Relaxed surfaces of NaCaRbLu4O8 (P21/m)

Miller indices refer to the conventional cell with roughly a = 5.8 Å, b = 6.7 Å, c = 12.3 Å, beta = 89.4°. A slab's termination, or an adsorbate's site, needn't be the most stable one. Unless it was free, the lattice is the bulk crystal's, which may come from another functional.

A (001) slab (2 Ca, 8 Lu, 2 Na, 16 O and 2 Rb atoms), relaxed in r2SCAN:
30
Lattice="5.7754 0 0 0 6.6891 0 0 0 28.1642" pbc="T T F"
Rb 4.923 1.672 8.272
O 0.103 0.061 10.323
O 3.127 1.672 10.304
O 0.103 3.283 10.323
O 3.07 5.017 10.293
Lu 2.078 0 11.189
Lu 2.078 3.344 11.189
Lu 4.99 5.017 11.227
Lu 4.986 1.672 11.487
O 1.159 5.017 12.523
O 1.175 1.672 12.583
O 3.941 3.346 12.649
O 3.941 6.688 12.649
Ca 3.027 5.017 14.04
Na 0.11 0 14.082
Ca 2.969 1.672 14.124
Na 0.11 3.345 14.082
O 2.054 0.001 15.515
O 2.054 3.343 15.515
O 4.836 1.672 15.641
O 4.82 5.017 15.581
Lu 1.01 5.017 16.677
Lu 1.006 1.672 16.937
Lu 3.918 0 16.975
Lu 3.918 3.345 16.975
O 0.117 3.406 17.841
O 0.117 6.628 17.841
O 2.925 1.672 17.871
O 2.869 5.017 17.861
Rb 1.072 5.017 19.892

A (12-2) slab (8 Ca, 32 Lu, 8 Na, 64 O and 8 Rb atoms), relaxed in r2SCAN with the first 52 atoms held:
120
Lattice="13.3479 0 0 3.2569 13.569 0 0 0 25.7213" pbc="T T F"
Rb 14.798 7.669 10.776
Lu 8.238 11.42 11.043
Lu 4.88 11.544 11.008
Lu 11.573 11.453 11.04
Lu 14.92 11.426 11.056
O 6.621 13.096 11.296
O 13.292 13.094 11.291
O 9.875 13.039 11.373
O 3.194 13.058 11.368
Ca 11.691 1.26 11.545
Na 1.676 1.246 11.555
Ca 5.009 1.232 11.564
Na 8.35 1.246 11.555
O 3.415 3.004 11.741
O 10.082 3.023 11.736
O 6.665 2.968 11.818
O 13.336 2.966 11.813
Lu 1.729 4.518 12.101
Lu 5.036 4.636 12.053
Lu 8.384 4.609 12.069
Lu 11.719 4.642 12.066
Rb 5.159 8.392 12.333
O 3.348 5.898 12.532
O 6.715 5.906 12.522
O 10.032 5.905 12.547
O 13.438 5.861 12.512
O 4.927 11.403 13.174
O 8.244 11.402 13.2
O 11.611 11.411 13.189
O 14.869 11.448 13.21
Rb 9.8 8.916 13.388
Lu 13.23 12.791 13.621
Lu 3.24 12.667 13.655
Lu 6.575 12.699 13.652
Lu 9.923 12.673 13.668
O 5.037 0.771 13.903
O 11.714 0.773 13.908
O 1.62 0.716 13.985
O 8.287 0.735 13.98
Na 3.352 2.493 14.167
Ca 6.693 2.507 14.157
Na 10.026 2.493 14.167
Ca 13.359 2.479 14.176
O 5.084 4.27 14.349
O 1.667 4.215 14.43
O 8.338 4.213 14.425
O 11.765 4.25 14.353
Lu 10.079 5.764 14.713
Lu 3.386 5.856 14.682
Lu 6.721 5.888 14.678
Lu 13.386 5.882 14.665
Rb 13.509 9.639 14.945
O 4.938 9.094 7.958
O 11.499 9.112 7.987
O 8.237 9.026 8.122
O 14.925 8.989 8.211
Rb 6.336 6.821 8.338
Lu 9.878 10.289 8.434
Lu 13.231 10.121 8.506
Lu 3.228 10.154 8.481
Lu 6.575 10.232 8.509
O 8.176 11.929 8.802
O 11.63 11.921 8.838
O 14.853 11.873 8.808
O 4.98 11.951 8.822
Ca 13.242 13.497 8.939
Na 16.584 13.513 8.911
Ca 6.565 13.566 8.931
Na 9.937 13.522 8.969
O 1.752 1.821 9.178
O 8.418 1.781 9.2
O 4.984 1.749 9.335
O 11.662 1.75 9.321
Rb 10.295 7.164 9.509
Lu 6.729 3.139 9.622
Lu 10.032 3.239 9.59
Lu 13.398 3.206 9.589
Lu 3.358 3.286 9.58
O 5.106 4.553 9.839
O 8.341 4.567 9.892
O 11.719 4.558 9.867
O 1.672 4.546 9.96
O 13.239 10.144 10.639
O 3.27 10.163 10.618
O 6.527 10.189 10.631
O 9.915 10.164 10.582
O 5.044 7.145 15.14
O 8.432 7.12 15.09
O 11.69 7.146 15.103
O 1.72 7.165 15.083
O 6.618 12.741 15.829
O 13.287 12.762 15.761
O 3.24 12.75 15.854
O 9.853 12.755 15.882
Lu 1.67 0.501 16.132
Lu 8.344 0.453 16.142
Lu 11.652 0.533 16.132
Lu 4.973 0.601 16.1
Rb 4.664 10.144 16.213
O 6.718 1.991 16.386
O 13.388 1.989 16.4
O 9.951 1.918 16.544
O 3.284 1.959 16.522
Ca 8.394 3.743 16.79
Ca 1.718 3.811 16.782
Na 5.022 3.786 16.752
Na 11.723 3.796 16.81
O 3.329 5.387 16.883
O 6.783 5.379 16.92
O 9.979 5.357 16.899
O 13.454 5.435 16.914
Lu 8.384 7.076 17.212
Lu 1.728 7.187 17.216
Lu 11.731 7.154 17.24
Lu 5.081 7.019 17.287
Rb 8.623 10.488 17.384
O 13.382 8.319 17.511
O 6.722 8.283 17.599
O 3.46 8.196 17.734
O 10.021 8.214 17.764

A (203) slab (10 Ca, 40 Lu, 10 Na, 80 O and 10 Rb atoms), relaxed in r2SCAN:
150
Lattice="6.6891 0 0 0 29.8746 0 0 0 25.95" pbc="T T F"
O 5.017 1.251 7.849
Rb 5.017 3.813 7.956
O 1.672 1.322 8.148
O 0.003 16.315 8.097
O 3.342 16.315 8.097
Rb 1.672 18.885 8.246
Na 0.015 26.581 8.169
Na 3.329 26.581 8.169
Lu 0.004 0.054 8.279
Lu 3.341 0.054 8.279
O 0.003 10.002 8.309
O 3.341 10.002 8.309
Lu 5.017 15.109 8.293
O 3.355 7.104 8.426
O 6.678 7.104 8.426
Lu 1.672 8.431 8.45
Ca 1.672 11.714 8.403
Ca 5.017 11.707 8.396
O 0.004 13.322 8.416
O 3.341 13.322 8.416
Lu 1.672 15.154 8.424
O 5.017 21.894 8.444
Lu 3.345 23.265 8.356
Lu 6.688 23.265 8.356
O 1.672 24.717 8.352
O 5.017 24.722 8.364
O 1.672 28.305 8.406
O 5.017 28.274 8.38
Lu 5.017 8.448 8.473
O 1.672 21.855 8.452
Rb 5.017 17.722 10.338
O 5.017 14.796 10.385
O 3.365 29.675 10.423
O 6.668 29.675 10.423
Lu 0.005 6.513 10.505
Lu 3.339 6.513 10.505
O 1.672 14.792 10.504
O 0.004 23.193 10.525
O 3.341 23.193 10.525
Lu 5.017 28.248 10.531
O 1.672 8.203 10.573
O 5.017 8.207 10.591
Lu 1.672 21.503 10.606
Lu 5.017 21.467 10.557
Lu 1.672 28.342 10.624
Rb 1.672 2.228 10.708
O 5.017 5.222 10.743
Na 0.016 10.076 10.721
Na 3.328 10.076 10.721
O 1.672 11.845 10.729
O 5.017 11.833 10.713
Lu 3.356 13.486 10.728
Lu 6.678 13.486 10.728
O 0.006 20.141 10.733
O 3.338 20.141 10.733
Ca 1.672 24.981 10.679
Ca 5.017 24.951 10.681
O 1.672 5.231 10.804
O 0.005 26.619 10.769
O 3.34 26.619 10.769
Rb 5.017 0.938 12.636
O 3.35 6.613 12.84
O 6.684 6.613 12.84
O 1.672 28.053 12.825
O 5.017 28.051 12.754
Lu 1.672 4.92 12.943
Lu 5.017 4.866 12.886
O 3.354 13.07 12.851
O 6.68 13.07 12.851
Lu 0.009 19.78 12.893
Lu 3.335 19.78 12.893
O 1.672 21.433 12.882
O 5.017 21.426 12.875
Ca 1.672 8.334 12.974
Ca 5.017 8.313 12.976
Lu 5.017 11.727 13.007
Na 0 23.261 12.975
Na 3.345 23.261 12.975
O 0.009 3.576 13.099
O 3.335 3.576 13.099
O 0.005 10.034 13.11
O 3.339 10.034 13.11
Lu 1.672 11.78 13.064
O 5.017 18.468 13.125
O 1.672 25.096 13.075
O 5.017 25.088 13.068
Lu 3.354 26.741 13.057
Lu 6.68 26.741 13.057
O 1.672 18.47 13.196
Rb 1.672 15.709 13.314
O 5.017 11.415 15.146
Lu 0.011 3.161 15.222
Lu 3.333 3.161 15.222
O 1.672 4.814 15.237
O 5.017 4.802 15.221
Na 3.361 6.57 15.229
Na 6.673 6.57 15.229
O 1.672 11.425 15.207
Rb 5.017 14.419 15.242
O 3.349 19.903 15.181
O 6.684 19.903 15.181
O 3.351 26.38 15.217
O 6.683 26.38 15.217
Lu 5.017 18.179 15.326
Ca 5.017 21.54 15.271
Ca 1.672 21.57 15.269
Lu 5.017 25.018 15.344
O 5.017 1.855 15.446
O 1.672 8.44 15.359
O 5.017 8.443 15.377
Lu 3.35 10.133 15.445
Lu 6.684 10.133 15.445
Lu 1.672 18.274 15.419
O 3.348 23.328 15.425
O 6.686 23.328 15.425
Lu 1.672 25.054 15.393
O 0.021 16.847 15.527
O 3.324 16.847 15.527
O 1.672 1.851 15.565
Rb 1.672 28.799 15.612
Lu 5.017 1.493 17.526
O 3.348 3.324 17.534
O 6.685 3.324 17.534
Ca 5.017 4.932 17.547
Lu 1.672 8.199 17.477
Lu 5.017 8.216 17.501
O 0.011 9.543 17.524
O 3.334 9.543 17.524
O 5.017 18.216 17.544
O 1.672 24.628 17.506
O 5.017 24.666 17.498
Ca 1.672 4.94 17.554
O 3.348 6.644 17.641
O 6.686 6.644 17.641
O 1.672 18.247 17.57
O 1.672 21.8 17.586
O 5.017 21.804 17.599
Lu 0.001 23.256 17.594
Lu 3.344 23.256 17.594
Lu 1.672 1.537 17.657
Lu 3.348 16.593 17.671
Lu 6.686 16.593 17.671
Rb 5.017 27.637 17.704
O 5.017 15.324 17.802
Na 3.36 19.941 17.781
Na 6.674 19.941 17.781
O 3.347 0.332 17.853
O 6.687 0.332 17.853
Rb 1.672 12.833 17.994
O 1.672 15.396 18.101

A (101) slab (4 Ca, 16 Lu, 4 Na, 32 O and 4 Rb atoms), relaxed in r2SCAN:
60
Lattice="6.6891 0 0 0 13.4931 0 0 0 26.3833" pbc="T T F"
Na 3.323 13.15 7.936
O 1.748 11.604 8.378
O 4.938 11.62 8.382
Lu 6.687 10.293 8.615
Lu 3.346 10.134 8.659
O 1.629 8.843 9.003
O 5.066 8.879 8.994
Rb 1.65 5.845 9.258
O 3.342 3.363 9.54
O 0.01 3.426 9.615
Lu 5.038 2.224 10.008
Lu 1.663 2.294 10.139
O 3.342 0.501 10.296
O 0.01 0.543 10.432
Ca 1.655 12.374 10.56
Ca 5.033 12.359 10.563
O 3.345 10.536 10.798
O 0.003 10.592 10.775
Lu 5.026 8.884 11.132
Lu 1.665 8.918 11.161
Rb 5.02 5.116 11.552
O 0.007 7.615 11.589
O 3.34 7.623 11.552
O 5.005 2.265 12.102
O 1.684 2.281 12.234
Lu 3.357 0.974 12.646
Lu 6.676 0.992 12.659
O 1.68 12.904 12.92
O 5.012 12.897 12.924
Na 0.002 11.077 13.197
Na 3.346 11.059 13.186
O 1.668 9.24 13.46
O 5.025 9.232 13.463
Lu 0.012 7.67 13.737
Lu 3.331 7.651 13.725
O 5.028 6.362 14.149
O 1.661 6.378 14.281
O 3.351 1.028 14.794
O 6.685 1.02 14.831
Rb 1.675 3.528 14.831
Lu 5.01 13.219 15.222
Lu 1.682 13.252 15.252
O 3.348 11.544 15.608
O 0 11.601 15.585
Ca 1.689 9.778 15.82
Ca 5 9.762 15.823
O 3.355 8.1 15.951
O 6.686 8.142 16.087
Lu 5.008 6.35 16.244
Lu 1.693 6.419 16.375
O 3.355 5.217 16.768
O 6.687 5.281 16.844
Rb 4.994 2.799 17.126
O 1.721 13.258 17.389
O 4.973 13.294 17.381
Lu 0.001 12.002 17.725
Lu 3.342 11.843 17.768
O 1.593 10.516 18.001
O 5.092 10.532 18.006
Na 6.668 8.986 18.447

A (102) slab (6 Ca, 24 Lu, 6 Na, 48 O and 6 Rb atoms), relaxed in r2SCAN with the first 30 atoms held:
90
Lattice="6.6891 0 0 0 16.7588 0 0 0 27.8048" pbc="T T F"
O 0.01 14.986 12.192
O 3.335 14.986 12.192
Lu 5.017 16.326 12.17
Lu 1.672 16.381 12.252
O 3.348 1.266 12.362
O 6.686 1.266 12.362
Ca 5.017 2.944 12.652
Ca 1.672 2.975 12.668
O 0.003 4.653 12.957
O 3.341 4.653 12.957
Lu 5.017 6.297 13.067
Lu 1.672 6.352 13.149
O 3.354 7.691 13.127
O 6.679 7.691 13.127
Rb 1.672 10.163 13.905
O 5.017 12.987 14.315
Lu 0.008 14.337 14.254
Lu 3.336 14.337 14.254
O 1.672 12.975 14.382
O 1.672 15.936 14.503
O 5.017 15.927 14.483
Na 0 0.988 14.77
Na 3.345 0.988 14.77
O 5.017 2.799 15.037
O 1.672 2.808 15.056
O 1.672 5.748 15.225
O 5.017 5.76 15.158
Lu 3.353 4.398 15.286
Lu 6.681 4.398 15.286
Rb 5.017 8.572 15.635
O 0.002 2.375 8.018
O 3.343 2.375 8.018
Lu 1.672 3.667 8.203
Lu 5.017 3.664 8.208
O 0 5.268 8.242
O 3.345 5.268 8.242
Ca 1.672 6.933 8.532
Ca 5.017 6.923 8.521
O 0.004 8.557 8.774
O 3.341 8.557 8.774
Lu 5.017 10.335 8.922
O 0.006 11.565 8.928
O 3.339 11.565 8.928
Lu 1.672 10.347 9.05
Rb 1.672 14.007 9.424
Lu 0.004 1.465 9.97
Lu 3.341 1.465 9.97
O 1.672 0.157 10.14
O 5.017 0.194 10.124
O 1.672 3.155 10.281
O 5.017 3.159 10.282
Na 0.016 4.974 10.615
Na 3.328 4.974 10.615
O 5.017 6.754 10.834
O 1.672 6.761 10.855
O 5.017 9.734 10.947
Lu 3.357 8.369 11.077
Lu 6.676 8.369 11.077
O 1.672 9.708 11.06
Rb 5.017 12.598 11.389
O 0.018 10.995 16.415
O 3.327 10.995 16.415
Lu 5.017 12.334 16.402
Lu 1.672 12.404 16.497
O 3.349 14.096 16.559
O 6.684 14.096 16.559
Ca 1.672 15.712 16.841
Ca 5.017 15.664 16.841
O 0.004 0.729 17.204
O 3.341 0.729 17.204
Lu 5.017 2.323 17.264
Lu 1.672 2.461 17.412
O 3.383 3.764 17.368
O 6.65 3.764 17.368
Rb 1.672 6.773 17.877
O 5.017 9.122 18.431
Lu 3.353 10.422 18.489
Lu 6.68 10.422 18.489
O 5.017 12.048 18.624
O 1.672 12.088 18.64
O 1.672 9.19 18.778
Na 3.354 13.73 19.072
Na 6.68 13.73 19.072
O 1.672 15.706 19.173
O 5.017 15.707 19.186
Lu 0.002 0.368 19.343
Lu 3.343 0.368 19.343
O 1.672 1.771 19.438
O 5.017 1.807 19.394
Rb 5.017 4.586 19.63

A (100) slab (4 Ca, 16 Lu, 4 Na, 32 O and 4 Rb atoms), relaxed in r2SCAN:
60
Lattice="6.6891 0 0 0 12.2466 0 0 0 27.6913" pbc="T T F"
O 5.017 2.534 7.92
Ca 5.017 0.277 8.336
O 1.672 4.019 8.382
Lu 0.067 2.972 9.141
Lu 3.278 2.972 9.141
O 3.471 11.06 9.127
O 6.563 11.06 9.127
Lu 1.672 10.1 9.924
Rb 1.672 6.305 10.036
Lu 5.017 9.824 10.042
O 1.672 1.787 10.109
O 5.017 1.535 10.315
O 0.076 8.687 10.727
O 3.268 8.687 10.727
Na 0.056 0.243 11.012
Na 3.288 0.243 11.012
O 3.391 3.964 11.055
O 6.643 3.964 11.055
O 1.672 10.909 11.922
Lu 5.017 2.844 11.993
Lu 1.672 3.022 12.017
O 5.017 10.799 11.956
Rb 5.017 6.188 12.128
Lu 0.025 9.443 12.769
Lu 3.32 9.443 12.769
O 0.027 1.601 13.042
O 3.317 1.601 13.042
O 1.672 8.5 13.75
O 5.017 8.47 13.7
Ca 5.017 0.039 13.819
Ca 1.672 0.116 13.872
O 5.017 3.903 13.942
O 1.672 3.932 13.991
O 3.372 10.802 14.649
O 6.662 10.802 14.649
Lu 3.37 2.959 14.922
Lu 6.664 2.959 14.922
Rb 1.672 6.214 15.564
O 1.672 1.604 15.736
Lu 5.017 9.381 15.674
Lu 1.672 9.558 15.698
O 5.017 1.493 15.769
O 0.046 8.438 16.636
O 3.298 8.438 16.636
Na 3.401 12.159 16.68
Na 6.633 12.159 16.68
O 3.421 3.715 16.964
O 6.613 3.715 16.964
O 1.672 10.867 17.376
Lu 1.672 2.579 17.649
O 5.017 10.615 17.582
Rb 5.017 6.097 17.655
Lu 5.017 2.302 17.767
Lu 3.411 9.431 18.55
Lu 6.622 9.431 18.55
O 0.126 1.342 18.564
O 3.218 1.342 18.564
O 5.017 8.383 19.31
Ca 1.672 12.126 19.355
O 1.672 9.869 19.771

A (101) slab (4 Ca, 16 Lu, 4 Na, 32 O and 4 Rb atoms), relaxed in r2SCAN with the first 23 atoms held:
60
Lattice="6.6891 0 0 0 13.4931 0 0 0 26.3494" pbc="T T F"
O 5.017 10.447 11.294
O 1.672 10.461 11.31
Na 0 8.643 11.607
Na 3.345 8.643 11.607
O 1.672 6.839 11.92
O 5.017 6.825 11.904
Lu 0.008 5.243 12.184
Lu 3.336 5.243 12.184
O 1.672 3.989 12.731
O 5.017 3.98 12.664
Rb 1.672 1.169 13.158
O 3.354 12.072 13.192
O 6.679 12.072 13.192
Lu 5.017 10.728 13.571
Lu 1.672 10.806 13.632
O 0.003 9.132 13.981
O 3.341 9.132 13.981
Ca 1.672 7.448 14.231
Ca 5.017 7.414 14.225
O 3.348 5.729 14.475
O 6.686 5.729 14.475
Lu 5.017 4.055 14.824
Lu 1.672 4.133 14.885
O 3.392 0.823 7.91
O 6.642 0.823 7.91
Lu 5.017 13.145 8.314
Lu 1.672 13.37 8.445
O 0.001 11.439 8.802
O 3.344 11.439 8.802
Ca 1.672 9.894 9.057
Ca 5.017 9.868 9.058
O 0.006 8.156 9.312
O 3.339 8.156 9.312
Rb 5.017 2.763 9.476
Lu 1.672 6.642 9.747
Lu 5.017 6.679 9.759
O 3.363 5.354 9.999
O 6.67 5.354 9.999
O 5.017 13.293 10.443
O 1.672 13.329 10.579
Lu 3.355 12.074 11
Lu 6.679 12.074 11
Rb 5.017 0.324 15.264
O 0.015 2.777 15.266
O 3.33 2.777 15.266
O 5.017 10.829 15.764
O 1.672 10.851 15.837
Lu 3.352 9.483 16.15
Lu 6.681 9.483 16.15
O 1.672 8.096 16.43
O 5.017 8.085 16.437
Na 3.353 6.181 16.936
Na 6.681 6.181 16.936
O 1.672 4.531 17.021
O 5.017 4.488 17.041
Lu 3.36 2.916 17.415
Lu 6.673 2.916 17.415
O 5.017 1.654 17.722
Rb 1.672 12.877 18.014
O 1.672 1.867 18.099
